Relaxed structures from a DFT study of these cases:
- an O dangling bond (backed by two Hf) with added H near the interface of amorphous HfO2 on monolayer WS2
- an O dangling bond (backed by two Hf) near the interface of amorphous HfO2 on monolayer WS2

They can include metastable forms and reference structures, such as a clean host or a free molecule. Learned potentials proposed many of the starting structures, and made any amorphous part.

A periodic cell (H9Hf46O96S32W16, charge -1), relaxed in r2SCAN+rVV10:
199
Lattice="12.6808 0 0 0 10.9819 0 0 0 19.6542" pbc="T T T"
S 1.397 1.473 1.504
S 4.539 1.478 1.514
S 7.701 1.472 1.473
S 10.91 1.477 1.492
S 2.968 4.216 1.538
S 6.121 4.212 1.497
S 9.316 4.197 1.483
S 12.5 4.205 1.493
S 10.907 6.942 1.453
S 1.402 6.959 1.498
S 4.533 6.976 1.53
S 7.707 6.955 1.47
S 2.982 9.719 1.506
S 6.124 9.72 1.515
S 9.317 9.725 1.466
S 12.511 9.711 1.459
W 12.489 0.542 3.048
W 9.298 0.561 3.026
W 7.721 3.301 3.042
W 9.306 6.045 3.02
W 12.488 6.043 3.046
W 7.723 8.788 3.031
W 10.916 8.784 3.002
W 2.964 0.559 3.085
W 6.134 0.562 3.069
W 1.383 3.294 3.088
W 4.557 3.301 3.087
W 10.903 3.308 3.057
W 2.97 6.049 3.091
W 6.137 6.048 3.058
W 1.392 8.79 3.054
W 4.555 8.799 3.085
S 9.328 9.685 4.547
S 1.357 1.453 4.632
S 7.727 1.476 4.613
S 10.872 1.456 4.594
S 6.157 4.224 4.626
S 9.306 4.23 4.603
S 12.473 4.23 4.631
S 1.377 6.965 4.634
S 4.57 6.964 4.645
S 7.736 6.967 4.6
S 10.88 6.963 4.572
S 2.962 9.704 4.644
S 6.161 9.706 4.635
S 12.478 9.686 4.593
S 4.554 1.47 4.652
S 2.975 4.214 4.661
H 8.977 9.952 6.782
H 8.785 3.526 7.097
H 11.254 7.367 7.063
O 2.412 1.917 7.221
O 12.046 2.514 7.28
Hf 10.599 1.227 7.443
H 6.295 5.436 7.444
O 12.167 7.419 7.37
O 11.801 10.645 7.416
O 9.093 10.711 7.358
O 1.55 4.685 7.618
O 6.736 6.297 7.556
O 3.606 6.587 7.566
O 5.295 3.865 7.731
O 8.777 2.842 7.786
O 4.307 9.72 7.875
O 1.896 9.69 7.992
O 5.105 1.06 8.239
Hf 3.565 4.699 8.231
Hf 3.079 0.438 8.346
Hf 1.001 2.765 8.342
Hf 12.631 9.224 8.449
O 11.033 4.84 8.465
Hf 0.093 5.747 8.606
O 7.583 8.961 8.564
Hf 6.54 2.573 8.659
Hf 3.267 8.128 8.688
Hf 6.001 10.207 8.857
O 1.307 7.414 9.112
O 7.414 0.708 9.236
O 10.129 1.049 9.293
Hf 7.206 7.045 9.281
O 10.685 8.682 9.307
O 0.983 1.062 9.351
O 2.989 3.146 9.532
O 9.082 6.308 9.471
Hf 9.222 10.094 9.475
O 7.431 4.341 9.579
O 5.265 7.96 9.609
Hf 9.564 4.259 9.706
O 0.677 4.176 9.998
O 3.618 5.562 10.093
O 3.123 0.117 10.348
O 0.455 9.609 10.4
O 5.854 2.554 10.529
O 12.156 6.455 10.464
O 11.123 3.08 10.696
O 3.053 8.216 10.844
O 5.746 10.515 10.783
H 10.755 10.521 10.805
Hf 10.192 7.286 10.932
O 8.502 8.519 10.872
O 8.507 2.63 11.069
O 6.531 6.209 11.126
Hf 1.134 0.458 11.24
Hf 0.878 7.817 11.216
O 8.642 10.934 11.333
Hf 10.301 1.366 11.35
Hf 2.795 3.986 11.36
O 10.226 5.266 11.435
Hf 4.611 6.828 11.362
Hf 6.973 1.081 11.466
Hf 6.804 4.149 11.559
Hf 12.149 4.593 11.663
Hf 4.008 10.094 11.858
O 1.468 5.496 11.98
O 1.779 2.276 12.095
O 11.62 8.182 12.14
O 4.794 4.407 12.204
O 12.114 0.816 12.372
O 5.252 8.533 12.488
O 2.076 10.224 12.553
Hf 8.229 9.306 12.76
O 4.551 0.572 13.028
O 9.241 7.379 13.019
O 6.756 2.473 13.078
O 8.161 4.674 13.055
O 1.469 7.879 13.095
O 3.723 6.563 13.245
O 9.77 1.639 13.331
O 7.106 10.883 13.253
O 12.3 3.583 13.43
O 9.938 9.831 13.509
O 2.733 4.019 13.657
O 12.178 6.151 13.733
Hf 1.75 6.056 14.033
Hf 11.022 7.928 14.056
Hf 11.162 0.349 14.204
Hf 1.304 2.567 14.154
O 5.998 5.951 14.227
Hf 8.518 2.999 14.265
Hf 4.589 4.478 14.42
Hf 8.039 6.273 14.409
Hf 5.032 7.769 14.361
O 7.178 8.318 14.435
Hf 1.584 9.434 14.43
Hf 5.849 0.879 14.479
O 12.22 9.558 14.601
O 1.703 0.525 14.718
O 3.542 9.087 14.879
O 4.733 2.514 15.125
Hf 11.544 4.77 15.222
O 9.984 6.178 15.168
O 12.429 1.746 15.402
O 0.92 4.546 15.373
O 1.365 7.511 15.444
O 7.497 1.788 15.54
O 10.163 3.257 15.482
O 7.817 4.515 15.531
O 3.381 5.738 15.536
O 5.68 10.281 15.707
O 10.148 0.542 15.875
O 9.88 8.723 15.919
O 2.25 2.586 16.139
O 5.232 7.777 16.399
O 11.97 6.517 16.499
O 7.832 6.916 16.504
O 5.282 4.48 16.629
Hf 7.079 8.88 16.606
O 1.628 9.66 16.7
Hf 1.272 0.713 16.759
Hf 3.886 9.497 16.885
Hf 11.202 2.079 17.081
Hf 4.221 2.471 17.102
Hf 10.145 7.112 17.13
O 11.806 4.067 17.211
O 8.051 10.519 17.218
O 3.337 0.525 17.331
Hf 1.214 3.976 17.329
Hf 7.185 5.054 17.335
Hf 0.811 7.711 17.297
Hf 10.233 10.174 17.409
O 12.05 0.12 17.46
Hf 7.738 1.558 17.502
Hf 3.795 5.969 17.478
O 3.061 7.896 17.849
O 5.794 1.572 17.917
O 1.617 5.908 17.916
O 11.574 8.469 17.973
O 0.545 2.206 18.063
O 3.243 3.982 18.095
O 9.723 1.276 18.249
O 7.82 3.433 18.176
O 5.646 9.41 18.18
O 9.16 5.655 18.257
O 8.914 8.489 18.294
O 5.666 6.093 18.546
H 5.853 10.282 18.549
H 9.544 4.851 18.623
H 5.826 6.948 18.965
H 8.766 8.26 19.216

A periodic cell (H9Hf46O96S32W16, charge -1), relaxed in r2SCAN+rVV10:
199
Lattice="12.6808 0 0 0 10.9819 0 0 0 19.6542" pbc="T T T"
S 1.382 1.323 1.546
S 7.697 1.321 1.512
S 10.897 1.326 1.535
S 6.109 4.066 1.528
S 9.31 4.053 1.518
S 12.49 4.057 1.535
S 1.39 6.807 1.54
S 7.7 6.81 1.508
S 10.899 6.798 1.496
S 2.97 9.569 1.545
S 9.307 9.573 1.522
S 12.497 9.563 1.504
S 4.528 1.326 1.551
S 2.954 4.064 1.575
S 4.519 6.825 1.567
S 6.114 9.564 1.55
W 2.953 0.408 3.123
W 6.123 0.411 3.104
W 9.291 0.415 3.078
W 12.476 0.394 3.095
W 1.373 3.144 3.129
W 4.546 3.152 3.122
W 7.71 3.155 3.074
W 10.893 3.159 3.098
W 2.959 5.897 3.13
W 6.128 5.9 3.092
W 9.297 5.898 3.06
W 12.477 5.894 3.09
W 1.381 8.64 3.094
W 4.543 8.649 3.123
W 7.709 8.637 3.077
W 10.907 8.633 3.053
S 9.294 4.079 4.64
S 7.726 6.814 4.638
S 10.872 6.811 4.621
S 9.314 9.534 4.597
S 12.471 9.537 4.637
S 1.35 1.304 4.677
S 4.545 1.321 4.686
S 7.712 1.333 4.651
S 10.867 1.315 4.651
S 2.967 4.065 4.7
S 6.147 4.075 4.658
S 12.464 4.08 4.672
S 1.367 6.815 4.675
S 4.561 6.812 4.68
S 2.951 9.552 4.682
S 6.146 9.558 4.674
H 9.028 10.034 6.726
H 11.187 7.446 7.132
H 8.996 3.405 7.163
O 2.41 1.965 7.284
O 12.041 2.538 7.412
H 6.256 5.41 7.427
O 12.095 7.515 7.45
O 11.893 10.629 7.353
O 9.126 10.748 7.365
O 6.688 6.278 7.528
Hf 10.696 1.162 7.587
O 3.593 6.581 7.599
O 1.547 4.69 7.654
O 5.283 3.85 7.775
O 4.288 9.723 7.817
O 8.922 2.823 7.938
O 1.884 9.711 8.022
O 5.127 1.065 8.242
Hf 3.067 0.441 8.348
Hf 3.552 4.697 8.27
O 10.982 4.985 8.31
Hf 1.011 2.769 8.462
O 7.551 8.94 8.48
Hf 12.638 9.269 8.528
Hf 0.08 5.782 8.581
Hf 6.545 2.573 8.693
Hf 3.256 8.148 8.685
Hf 5.981 10.197 8.787
O 1.294 7.442 9.101
O 7.46 0.7 9.21
Hf 7.161 7.001 9.262
O 9.102 6.469 9.418
O 10.388 0.719 9.467
O 1.028 1.057 9.458
O 7.423 4.435 9.55
O 10.682 8.883 9.491
Hf 9.04 10.059 9.457
O 2.957 3.182 9.607
Hf 9.559 4.445 9.582
O 5.264 7.991 9.582
O 0.587 4.227 9.994
O 3.641 5.566 10.132
O 3.208 0.098 10.309
O 12.11 6.507 10.43
O 5.859 2.554 10.538
O 11.002 3.246 10.55
O 0.496 9.615 10.492
O 5.907 10.428 10.729
O 3.065 8.232 10.827
O 8.417 8.55 10.893
Hf 10.171 7.368 10.998
O 8.409 2.683 11.064
O 6.52 6.224 11.125
Hf 0.883 7.783 11.231
Hf 10.164 1.621 11.318
O 8.76 10.961 11.335
Hf 1.136 0.423 11.389
Hf 2.837 4.022 11.432
O 10.178 5.354 11.414
Hf 4.613 6.881 11.367
Hf 6.933 1.06 11.521
Hf 6.819 4.172 11.573
Hf 12.111 4.671 11.662
Hf 4.13 10.131 11.801
O 11.936 0.989 12.046
O 1.46 5.554 11.958
O 1.812 2.284 12.163
O 4.813 4.386 12.242
O 11.636 8.179 12.187
O 5.289 8.552 12.499
O 2.365 10.343 12.624
O 4.9 0.703 12.764
Hf 8.266 9.328 12.805
O 9.236 7.417 13.038
O 6.801 2.524 13.098
O 8.171 4.711 13.055
O 1.465 7.978 13.085
O 3.707 6.615 13.211
H 0.275 10.522 13.193
O 9.813 1.716 13.329
O 7.261 10.948 13.333
O 12.308 3.614 13.393
O 10.046 9.825 13.45
O 2.745 4.105 13.674
O 12.183 6.159 13.686
Hf 11.299 0.307 14.033
Hf 1.762 6.136 14.032
Hf 11.049 7.92 14.141
Hf 1.348 2.642 14.197
O 5.981 5.992 14.217
Hf 8.537 3.036 14.276
Hf 4.609 4.509 14.449
Hf 8.016 6.306 14.412
Hf 4.989 7.814 14.381
O 7.163 8.352 14.437
Hf 1.516 9.559 14.399
Hf 5.897 0.941 14.488
O 1.826 0.628 14.78
O 3.516 9.143 14.878
O 12.15 9.454 14.947
O 4.715 2.519 15.121
Hf 11.547 4.805 15.196
O 9.951 6.159 15.154
O 12.48 1.794 15.362
O 0.928 4.619 15.362
O 1.416 7.571 15.423
O 10.175 3.295 15.484
O 7.79 4.536 15.53
O 3.415 5.827 15.522
O 7.501 1.834 15.551
O 10.273 0.537 15.74
O 5.67 10.333 15.671
O 9.706 8.712 15.881
O 2.274 2.69 16.172
O 11.92 6.666 16.35
O 5.232 7.827 16.407
O 7.804 6.919 16.502
O 5.273 4.498 16.618
Hf 7.113 8.92 16.59
O 1.638 9.735 16.706
Hf 1.296 0.787 16.789
Hf 3.881 9.569 16.87
Hf 11.223 2.124 17.016
Hf 4.219 2.55 17.126
Hf 10.082 7.147 17.116
O 8.072 10.59 17.141
O 11.806 4.155 17.181
Hf 0.767 7.819 17.228
Hf 1.212 4.07 17.335
Hf 7.173 5.077 17.34
Hf 10.256 10.232 17.277
O 3.34 0.6 17.371
O 12.071 0.194 17.475
Hf 7.729 1.601 17.514
Hf 3.783 6.077 17.473
O 5.784 1.629 17.936
O 1.565 6.022 17.872
O 3.066 7.977 17.858
O 11.498 8.517 17.925
O 9.733 1.318 18.149
O 0.54 2.299 18.055
O 3.235 4.097 18.109
O 7.822 3.47 18.197
O 8.831 8.536 18.248
O 5.665 9.493 18.151
O 9.144 5.689 18.27
O 5.657 6.125 18.541
H 5.855 10.371 18.513
H 9.528 4.883 18.635
H 5.844 6.977 18.956
H 8.687 8.4 19.189

A periodic cell (H9Hf46O96S32W16, net moment 1 μB), relaxed in r2SCAN+rVV10:
199
Lattice="12.6808 0 0 0 10.9819 0 0 0 19.6542" pbc="T T T"
S 1.369 1.387 1.542
S 4.517 1.392 1.546
S 7.686 1.387 1.514
S 10.885 1.392 1.539
S 6.101 4.129 1.527
S 9.297 4.114 1.522
S 12.475 4.12 1.531
S 1.376 6.872 1.527
S 7.688 6.875 1.505
S 10.883 6.861 1.492
S 2.959 9.636 1.535
S 6.105 9.634 1.548
S 9.294 9.644 1.517
S 12.482 9.63 1.497
S 2.943 4.128 1.566
S 4.51 6.892 1.559
W 10.894 8.699 3.045
W 2.942 0.474 3.116
W 6.112 0.477 3.103
W 9.279 0.481 3.079
W 12.464 0.459 3.093
W 1.361 3.21 3.123
W 4.534 3.217 3.116
W 7.698 3.219 3.077
W 10.881 3.223 3.101
W 2.947 5.963 3.118
W 6.115 5.965 3.088
W 9.284 5.962 3.059
W 12.465 5.959 3.081
W 1.37 8.704 3.082
W 4.532 8.715 3.114
W 7.698 8.704 3.073
S 9.281 4.145 4.643
S 7.711 6.88 4.635
S 10.86 6.876 4.612
S 9.302 9.598 4.594
S 12.462 9.597 4.626
S 1.339 1.369 4.67
S 4.532 1.386 4.681
S 7.699 1.397 4.654
S 10.855 1.377 4.654
S 2.956 4.133 4.69
S 6.131 4.141 4.656
S 12.455 4.149 4.667
S 1.357 6.881 4.663
S 4.545 6.878 4.671
S 2.938 9.617 4.672
S 6.133 9.623 4.67
H 9.037 10.082 6.724
H 11.22 7.432 7.042
H 9.015 3.397 7.183
O 2.481 2.013 7.255
O 11.89 10.645 7.314
O 12.058 2.561 7.373
H 6.285 5.411 7.444
O 12.11 7.505 7.409
O 9.143 10.773 7.388
Hf 10.716 1.185 7.593
O 1.58 4.737 7.632
O 6.701 6.283 7.564
O 3.634 6.602 7.629
O 5.318 3.857 7.8
O 4.307 9.761 7.833
O 8.938 2.804 7.95
O 1.901 9.746 7.995
Hf 3.096 0.486 8.335
O 5.165 1.072 8.271
Hf 3.586 4.714 8.279
Hf 1.042 2.826 8.383
O 10.992 4.973 8.353
O 7.568 8.953 8.504
Hf 12.647 9.269 8.454
Hf 0.089 5.796 8.579
Hf 6.579 2.574 8.685
Hf 3.257 8.188 8.662
Hf 5.984 10.19 8.85
O 1.298 7.471 9.081
O 7.496 0.675 9.27
O 1.04 1.087 9.349
Hf 7.186 7.018 9.28
O 9.105 6.432 9.45
O 10.457 0.713 9.489
O 10.698 8.847 9.465
Hf 9.085 10.052 9.451
O 2.972 3.189 9.601
O 7.456 4.399 9.58
Hf 9.586 4.401 9.627
O 5.287 8.056 9.597
O 0.587 4.245 9.939
O 3.687 5.553 10.159
O 3.182 0.154 10.329
O 0.47 9.659 10.409
O 5.926 2.53 10.548
O 12.152 6.528 10.45
O 11.088 3.197 10.594
O 3.053 8.26 10.797
O 5.832 10.523 10.787
O 8.431 8.537 10.894
Hf 10.19 7.346 10.985
O 8.524 2.654 11.06
O 6.5 6.214 11.123
Hf 1.181 0.491 11.244
Hf 0.888 7.862 11.199
Hf 4.612 6.938 11.339
Hf 10.277 1.58 11.361
Hf 2.904 4.004 11.448
O 10.225 5.332 11.416
O 8.856 10.931 11.356
Hf 7.067 1.058 11.476
Hf 6.83 4.156 11.582
Hf 12.166 4.671 11.655
Hf 4.079 10.171 11.863
O 1.49 5.48 11.967
O 1.788 2.301 12.115
O 12.039 0.851 12.226
O 11.633 8.207 12.191
O 4.853 4.282 12.286
O 5.249 8.58 12.512
O 2.185 10.285 12.55
H 12.634 9.875 12.727
Hf 8.267 9.297 12.808
O 4.639 0.66 12.988
O 9.258 7.389 13.039
O 6.84 2.451 13.079
O 8.178 4.684 13.064
O 1.504 7.902 13.062
O 3.736 6.563 13.179
O 7.168 10.887 13.251
O 9.806 1.688 13.354
O 12.285 3.587 13.39
O 9.992 9.815 13.539
O 2.754 4.043 13.691
O 12.179 6.14 13.674
Hf 1.777 6.082 14.018
Hf 11.04 7.901 14.146
Hf 11.193 0.347 14.182
Hf 1.302 2.61 14.161
O 5.995 5.962 14.221
Hf 8.523 3.023 14.312
Hf 8.024 6.285 14.423
Hf 5.007 7.766 14.371
O 7.172 8.321 14.434
Hf 1.575 9.462 14.399
Hf 5.897 0.901 14.489
Hf 4.62 4.472 14.46
O 1.64 0.551 14.685
O 12.201 9.522 14.781
O 3.537 9.126 14.866
O 4.756 2.505 15.148
Hf 11.546 4.783 15.194
O 9.958 6.149 15.167
O 12.416 1.798 15.392
O 0.923 4.578 15.35
O 1.405 7.538 15.407
O 10.163 3.281 15.508
O 7.778 4.523 15.541
O 3.421 5.816 15.504
O 7.511 1.8 15.575
O 5.694 10.302 15.698
O 10.174 0.539 15.835
O 9.8 8.708 15.923
O 2.244 2.607 16.131
O 11.942 6.648 16.338
O 5.229 7.801 16.396
O 7.82 6.915 16.512
O 5.265 4.498 16.629
Hf 7.089 8.895 16.616
Hf 1.255 0.74 16.75
O 1.633 9.691 16.678
Hf 3.886 9.529 16.878
Hf 11.198 2.119 17.076
Hf 4.211 2.488 17.12
Hf 10.118 7.116 17.14
O 11.804 4.144 17.193
Hf 0.797 7.767 17.247
O 8.057 10.543 17.21
O 3.321 0.552 17.322
Hf 1.209 4.011 17.318
Hf 7.17 5.068 17.359
Hf 10.231 10.194 17.384
O 12.048 0.149 17.456
Hf 7.72 1.569 17.545
Hf 3.782 6.017 17.469
O 3.053 7.933 17.837
O 5.772 1.593 17.946
O 1.579 5.961 17.857
O 0.519 2.248 18.042
O 11.549 8.473 17.958
O 3.219 4.03 18.078
O 9.724 1.291 18.222
O 7.811 3.447 18.192
O 5.646 9.431 18.172
O 9.14 5.667 18.274
O 8.893 8.506 18.288
O 5.646 6.103 18.544
H 5.847 10.288 18.576
H 9.513 4.877 18.681
H 5.812 6.927 19.018
H 8.752 8.32 19.222

A periodic cell (H9Hf46O96S32W16, charge +1), relaxed in r2SCAN+rVV10:
199
Lattice="12.6808 0 0 0 10.9819 0 0 0 19.6542" pbc="T T T"
S 1.355 1.371 1.53
S 4.504 1.375 1.532
S 7.672 1.37 1.499
S 10.872 1.376 1.527
S 6.087 4.112 1.513
S 9.284 4.098 1.507
S 12.461 4.103 1.518
S 10.869 6.844 1.478
S 1.362 6.856 1.513
S 4.494 6.876 1.546
S 7.675 6.859 1.491
S 2.946 9.62 1.522
S 6.09 9.617 1.535
S 9.279 9.627 1.506
S 12.47 9.615 1.484
S 2.928 4.11 1.554
W 9.268 5.944 3.045
W 10.88 8.683 3.031
W 12.451 0.443 3.081
W 2.929 0.457 3.103
W 6.098 0.46 3.09
W 9.263 0.465 3.065
W 1.347 3.193 3.111
W 4.52 3.2 3.102
W 7.685 3.203 3.062
W 10.867 3.207 3.087
W 2.932 5.945 3.104
W 6.102 5.948 3.074
W 12.452 5.942 3.067
W 1.357 8.688 3.067
W 4.518 8.699 3.102
W 7.682 8.687 3.06
S 7.684 1.381 4.64
S 10.839 1.36 4.641
S 6.119 4.125 4.641
S 9.266 4.128 4.63
S 1.344 6.864 4.648
S 7.696 6.863 4.621
S 10.845 6.86 4.594
S 9.287 9.581 4.579
S 12.449 9.578 4.609
S 1.327 1.352 4.657
S 4.519 1.37 4.668
S 2.943 4.117 4.678
S 12.441 4.133 4.654
S 4.532 6.861 4.656
S 2.924 9.6 4.66
S 6.119 9.606 4.657
H 8.962 10.07 6.694
H 11.301 7.358 6.88
H 8.996 3.367 7.163
O 2.447 1.974 7.266
O 11.871 10.596 7.293
O 12.048 2.517 7.363
H 6.27 5.397 7.411
O 12.128 7.45 7.375
O 9.124 10.739 7.37
Hf 10.694 1.154 7.551
O 1.553 4.706 7.633
O 6.658 6.277 7.556
O 3.586 6.598 7.594
O 5.296 3.841 7.777
O 8.927 2.78 7.937
O 4.25 9.736 7.866
O 1.848 9.718 8.121
Hf 3.569 4.713 8.24
O 5.127 1.049 8.282
Hf 3.065 0.464 8.365
Hf 1.021 2.801 8.372
O 11.006 4.909 8.372
Hf 12.587 9.206 8.412
O 7.526 8.941 8.494
Hf 0.074 5.762 8.579
Hf 6.546 2.56 8.665
Hf 3.239 8.143 8.698
Hf 5.939 10.17 8.865
O 1.265 7.444 9.123
O 7.464 0.647 9.258
Hf 7.171 7.006 9.261
O 1.013 1.075 9.366
O 9.096 6.4 9.43
Hf 9.051 10.037 9.421
O 10.439 0.686 9.451
O 10.696 8.837 9.456
O 2.993 3.19 9.591
O 7.431 4.391 9.558
Hf 9.557 4.356 9.623
O 5.255 8.029 9.612
O 0.653 4.23 9.997
O 3.627 5.608 10.11
O 3.153 0.164 10.369
O 12.105 6.475 10.445
O 5.911 2.529 10.532
O 0.314 9.646 10.495
O 11.113 3.166 10.583
O 3.017 8.238 10.843
O 5.773 10.536 10.798
O 8.42 8.522 10.867
O 8.536 2.645 11.002
Hf 10.158 7.305 10.974
H 12.154 9.59 11.011
O 6.515 6.219 11.112
Hf 1.221 0.606 11.281
Hf 10.278 1.55 11.327
Hf 0.937 7.667 11.255
O 8.84 10.92 11.326
Hf 7.058 1.058 11.446
Hf 2.844 4.07 11.388
O 10.191 5.287 11.417
Hf 4.625 6.892 11.372
Hf 6.809 4.158 11.562
Hf 12.131 4.644 11.654
O 1.464 5.613 11.947
Hf 4.029 10.144 11.894
O 1.766 2.359 12.122
O 11.64 8.253 12.111
O 12.028 0.725 12.189
O 4.816 4.394 12.212
O 5.256 8.571 12.491
O 2.088 10.294 12.55
Hf 8.244 9.307 12.781
O 4.563 0.621 13.039
O 6.821 2.465 13.038
O 8.155 4.697 13.046
O 9.275 7.401 13.006
O 1.486 7.948 13.105
O 3.729 6.601 13.226
O 7.141 10.902 13.218
O 9.803 1.723 13.305
O 12.304 3.61 13.393
O 9.956 9.845 13.517
O 2.734 4.107 13.649
O 12.179 6.19 13.684
Hf 1.769 6.127 14.062
Hf 11.044 7.975 14.091
Hf 11.166 0.395 14.171
Hf 1.325 2.653 14.202
O 6.001 5.989 14.211
Hf 8.52 3.046 14.295
Hf 8.044 6.304 14.415
Hf 5.041 7.808 14.378
O 7.194 8.34 14.422
Hf 1.601 9.506 14.437
Hf 5.88 0.918 14.474
Hf 4.6 4.529 14.453
O 12.24 9.621 14.57
O 1.711 0.601 14.705
O 3.556 9.137 14.865
O 4.755 2.55 15.117
Hf 11.545 4.819 15.214
O 9.988 6.208 15.158
O 12.429 1.807 15.374
O 0.924 4.598 15.361
O 1.368 7.574 15.441
O 7.506 1.824 15.545
O 10.172 3.304 15.475
O 7.807 4.556 15.527
O 3.394 5.819 15.534
O 5.704 10.307 15.675
O 10.165 0.572 15.83
O 9.925 8.743 15.893
O 2.26 2.654 16.142
O 11.976 6.59 16.447
O 5.237 7.819 16.406
O 7.846 6.954 16.495
O 5.281 4.533 16.608
Hf 7.082 8.918 16.633
O 1.636 9.719 16.683
Hf 1.281 0.77 16.759
Hf 3.894 9.551 16.885
Hf 11.209 2.128 17.068
Hf 4.236 2.524 17.107
Hf 10.154 7.146 17.138
O 11.81 4.127 17.193
O 8.072 10.563 17.169
O 3.344 0.58 17.311
Hf 1.217 4.035 17.341
Hf 0.814 7.773 17.303
O 12.061 0.165 17.426
Hf 7.198 5.097 17.35
Hf 10.247 10.218 17.383
Hf 7.739 1.59 17.518
Hf 3.801 6.031 17.493
O 3.059 7.956 17.84
O 5.794 1.611 17.918
O 1.612 5.969 17.902
O 0.539 2.258 18.046
O 11.576 8.504 17.971
O 3.247 4.044 18.087
O 9.737 1.302 18.216
O 7.834 3.466 18.16
O 5.648 9.487 18.168
O 9.16 5.691 18.253
O 8.911 8.541 18.26
O 5.676 6.103 18.541
H 5.837 10.357 18.552
H 9.536 4.911 18.677
H 5.847 6.868 19.103
H 8.786 8.389 19.203
